Relaxed surfaces of GaAl2SiZnN5 (P21)

Miller indices refer to the conventional cell with roughly a = 6.3 Å, b = 5.0 Å, c = 13.4 Å, beta = 96.7°. A slab's termination, or an adsorbate's site, needn't be the most stable one. Unless it was free, the lattice is the bulk crystal's, which may come from another functional.

A (101) slab (16 Al, 8 Ga, 40 N, 8 Si and 8 Zn atoms), relaxed in r2SCAN:
80
Lattice="5.0461 0 0 0 15.4024 0 0 0 23.0358" pbc="T T F"
N 0.573 7.563 6.926
N 0.638 10.816 7.001
N 0.494 4.395 7.054
N 0.493 1.477 7.203
Zn 2.389 4.481 7.212
Ga 2.363 7.609 7.215
Al 2.384 10.764 7.227
N 0.645 13.969 7.177
Zn 2.408 1.51 7.276
Al 2.418 13.884 7.337
Ga 0.022 9.182 7.746
Al 0.026 6.014 7.788
Al 0.018 12.326 7.821
N 3.169 12.304 7.827
Si 0.04 3.001 7.91
N 3.119 9.227 7.867
Si 0.029 15.4 7.935
N 3.192 6.112 8.013
N 3.309 15.304 8.017
N 3.331 2.994 8.15
N 0.806 3.05 9.528
N 0.789 6.168 9.593
N 0.648 15.356 9.609
Si 2.537 3.076 9.723
Si 2.524 6.079 9.667
Al 2.52 9.124 9.712
N 0.639 9.157 9.723
N 0.561 12.241 9.683
Al 2.529 0.052 9.783
Ga 2.501 12.28 9.765
N 3.177 7.51 10.442
N 3.034 4.595 10.453
Al 0.034 7.578 10.532
Zn 0.024 1.587 10.641
Zn 0.038 4.577 10.584
Al 0.01 10.688 10.562
N 3.165 10.661 10.586
Ga 0.002 13.849 10.599
N 3.014 1.66 10.651
N 3.095 13.889 10.666
N 0.491 7.514 12.385
Zn 2.547 7.587 12.395
N 0.572 10.688 12.369
Ga 2.525 10.728 12.437
N 0.642 13.916 12.45
Al 2.557 1.596 12.503
Zn 2.561 4.597 12.452
Al 2.533 13.888 12.474
N 0.654 1.664 12.594
N 0.511 4.58 12.583
N 3.162 0.017 13.312
Al 5.043 0.05 13.324
Si 0.014 6.098 13.312
Al 0.006 9.122 13.253
Ga 5.024 12.296 13.271
N 3.312 3.006 13.443
Si 0.001 3.095 13.369
N 3.171 9.221 13.427
N 3.084 12.335 13.352
N 3.329 6.124 13.508
N 0.808 6.181 14.885
N 0.669 3.062 15.023
N 0.786 9.273 15.019
Si 2.563 6.173 15.126
Si 2.552 9.176 15.101
Al 2.549 3.16 15.248
N 0.646 12.273 15.209
Al 2.541 12.251 15.215
N 0.595 15.35 15.169
Ga 2.545 15.395 15.29
Al 4.941 10.693 15.699
Ga 4.886 1.566 15.821
Zn 4.912 4.693 15.824
N 3.016 7.697 15.833
Zn 4.931 7.664 15.76
Al 4.907 13.812 15.809
N 3.168 10.607 15.859
N 3.017 4.779 15.982
N 3.161 13.761 16.035
N 3.096 1.611 16.11

A (001) slab (8 Al, 4 Ga, 20 N, 4 Si and 4 Zn atoms), relaxed in r2SCAN with the first 16 atoms held:
40
Lattice="5.0461 0 0 0 6.2546 0 0 0 25.7394" pbc="T T F"
N 0.63 3.287 10.55
Al 2.53 3.144 10.556
N 0.638 6.1 10.557
Al 2.526 6.242 10.55
N 3.146 3.081 12.334
Al 5.037 3.144 12.344
N 3.085 0.039 12.353
Ga 5.033 6.237 12.376
N 0.628 1.604 13.226
Al 2.515 1.577 13.254
N 0.56 4.645 13.325
Ga 2.512 4.672 13.28
N 3.083 1.609 15.036
Ga 5.035 1.582 15.081
N 3.151 4.651 15.135
Al 5.038 4.677 15.107
N 3.039 2.965 7.04
N 3.327 0.125 7.213
Zn 4.913 3.068 7.188
Si 4.938 0.011 7.481
N 0.816 1.389 7.718
Si 2.578 1.57 7.829
Zn 2.539 4.644 7.797
N 0.512 4.792 8.057
N 2.966 1.566 9.609
Zn 5.016 1.58 9.72
N 3.291 4.692 9.836
Si 5.016 4.696 9.766
Ga 2.483 0.003 15.947
Al 2.489 3.126 15.968
N 0.613 3.159 16.011
N 0.548 6.23 15.998
N 3.17 2.982 17.788
N 3.18 0.136 17.853
Al 0.027 3.151 17.874
Al 0.025 6.226 17.888
Si 2.393 1.564 18.283
N 0.777 1.562 18.528
Zn 2.363 4.688 18.569
N 0.484 4.685 18.679

A (102) slab (24 Al, 12 Ga, 60 N, 12 Si and 12 Zn atoms), relaxed in r2SCAN:
120
Lattice="5.0461 0 0 0 19.2947 0 0 0 26.9012" pbc="T T F"
N 0.506 5.96 7.043
Zn 2.399 6.227 7.137
N 0.599 14.241 7.351
N 3.204 7.946 7.5
Al 4.943 7.562 7.606
Ga 2.405 14.372 7.576
N 3.123 16.061 7.815
Ga 4.936 15.833 7.942
N 0.495 3.194 8.001
Zn 2.413 3.272 8.058
Si 0.036 4.847 8.256
N 0.664 11.288 8.365
N 3.326 4.942 8.472
Al 2.419 11.28 8.514
Al 0.027 12.963 8.579
N 3.184 12.953 8.63
N 0.646 0.389 8.812
Al 2.426 0.347 8.982
Si 2.541 8.334 9.022
N 0.789 8.395 8.999
Si 0.026 1.981 9.12
N 3.305 1.915 9.214
N 3.179 9.911 9.477
Al 0.027 10.024 9.503
N 0.639 16.624 9.522
Al 2.521 16.579 9.487
N 0.796 5.374 9.792
Al 0.002 18.339 9.935
N 3.16 18.284 9.935
Si 2.535 5.461 9.962
N 3.015 7.123 10.267
Zn 0.026 7.13 10.444
N 0.561 13.504 10.37
Ga 2.508 13.562 10.429
N 0.642 2.408 10.74
N 3.085 15.371 10.832
Al 2.526 2.549 10.871
Ga 5.042 15.294 10.862
Zn 0.021 4.272 11.274
N 3.006 4.344 11.251
N 0.472 10.448 11.33
Zn 2.521 10.512 11.324
Al 0.018 12.268 11.702
N 0.561 18.719 11.716
N 3.17 12.387 11.809
Ga 2.508 18.765 11.752
Ga 5.043 1.241 12.12
N 3.09 1.292 12.16
Zn 2.541 7.664 12.158
N 0.493 7.693 12.336
Si 0.014 9.366 12.626
N 0.629 15.794 12.643
Al 2.52 15.75 12.589
N 3.32 9.415 12.807
Al 2.538 4.798 13.032
N 3.157 17.471 13.037
Al 5.043 17.51 13.02
N 0.64 4.89 13.132
N 0.777 12.886 13.32
Si 2.522 12.813 13.386
Si 5.045 6.482 13.516
N 3.3 6.409 13.581
N 3.163 14.405 13.769
N 0.634 1.823 13.864
Al 2.52 1.785 13.881
Al 0.015 14.496 13.869
N 0.797 9.88 14.094
N 3.152 3.5 14.258
Al 5.043 3.545 14.312
Si 2.537 9.928 14.275
N 3.016 11.602 14.565
Zn 0.018 11.631 14.743
N 0.567 18.003 14.742
Ga 2.52 18.054 14.781
Ga 5.031 0.53 15.149
N 0.647 6.908 15.092
N 3.084 0.575 15.185
Al 2.541 7.026 15.199
N 2.995 8.847 15.571
Zn 5.044 8.782 15.577
Zn 2.544 15.023 15.627
N 0.483 14.951 15.651
Ga 2.518 4.001 16.039
Al 0.003 16.746 16.031
N 0.562 3.924 16.069
N 3.165 16.886 16.161
Ga 5.031 5.733 16.472
N 3.084 5.791 16.531
Zn 2.549 12.165 16.458
N 0.492 12.172 16.635
Si 0.012 13.834 16.939
N 0.637 1.01 16.966
Al 2.525 0.956 16.966
N 3.319 13.921 17.109
N 3.162 2.671 17.379
Al 5.044 2.715 17.414
Al 2.55 9.271 17.398
N 0.656 9.384 17.424
N 0.782 17.379 17.687
Si 2.549 17.314 17.781
N 3.312 10.899 17.902
Si 0.018 10.96 17.879
Al 4.949 18.948 17.919
N 3.169 18.906 18.089
N 0.661 6.341 18.271
Al 2.55 6.331 18.322
Al 4.942 8.015 18.387
N 0.803 14.353 18.429
N 3.187 8.006 18.536
Si 2.559 14.448 18.646
Zn 4.936 16.023 18.843
N 3.018 16.101 18.9
Ga 2.413 3.462 18.959
N 0.6 3.234 19.086
Ga 4.928 4.923 19.325
Al 2.42 11.733 19.295
N 0.68 11.349 19.402
N 3.122 5.054 19.55
Zn 4.922 13.068 19.764
N 3.029 13.334 19.858

A (100) slab (16 Al, 8 Ga, 40 N, 8 Si and 8 Zn atoms), relaxed in r2SCAN:
80
Lattice="5.0461 0 0 0 13.4322 0 0 0 27.1094" pbc="T T F"
N 3.17 1.483 7.036
N 0.653 3.316 7.105
Al 2.433 3.097 7.205
Al 4.916 1.684 7.308
N 0.493 5.982 8.329
N 3.3 4.202 8.387
Si 0.019 4.338 8.381
Zn 2.412 5.968 8.407
Ga 2.539 0.605 8.641
N 0.584 0.637 8.65
N 3.166 12.302 8.977
Al 4.923 12.452 9.154
N 0.496 8.716 9.417
Si 0.037 7.084 9.601
Zn 2.401 8.741 9.598
N 3.327 6.98 9.81
N 0.641 3.576 9.873
Al 2.534 3.588 10.067
N 3.089 1.802 10.235
Ga 5.036 1.803 10.225
N 0.588 11.614 10.606
Ga 2.532 11.638 10.626
Al 0.016 9.81 10.814
N 3.186 9.866 11.023
N 0.798 6.463 11.096
Si 2.534 6.407 11.28
Zn 0.022 4.661 11.493
N 3.009 4.727 11.516
N 0.641 1.107 11.904
Al 2.534 1.071 11.877
Ga 5.042 12.696 12.147
N 3.095 12.746 12.157
Si 2.527 9.18 12.494
N 0.784 9.282 12.487
N 3.022 7.484 12.584
Zn 0.03 7.406 12.705
Al 2.545 3.929 13.176
N 3.159 2.15 13.283
N 0.647 3.944 13.299
Al 0.005 2.152 13.357
N 3.17 10.147 13.811
N 0.636 11.941 13.827
Al 2.528 11.939 13.753
Al 0.022 10.162 13.934
Zn 2.553 6.685 14.405
N 0.499 6.607 14.526
N 3.307 4.809 14.623
Si 0.003 4.911 14.615
N 0.572 1.344 14.952
Ga 2.519 1.395 14.962
Al 0.011 13.02 15.233
N 3.164 12.984 15.206
N 0.485 9.363 15.593
Zn 2.545 9.43 15.617
Si 0.011 7.683 15.83
N 3.321 7.628 16.014
N 0.663 4.225 16.086
Al 2.539 4.28 16.296
Ga 0.009 2.453 16.483
N 3.111 2.477 16.503
N 0.566 12.288 16.874
Ga 2.513 12.288 16.884
Al 0.011 10.503 17.042
N 3.164 10.514 17.237
N 0.804 7.11 17.3
Zn 4.924 5.35 17.511
Si 2.56 7.007 17.508
N 3.019 5.375 17.692
Al 2.4 1.639 17.955
N 0.643 1.789 18.133
N 3.107 0.022 18.459
Ga 0.016 0.054 18.468
Zn 4.935 8.122 18.703
Si 2.542 9.753 18.729
N 0.777 9.889 18.723
N 3.016 8.109 18.781
Al 2.393 12.406 19.801
Al 4.956 10.993 19.904
N 3.176 10.774 20.004
N 0.647 12.607 20.073
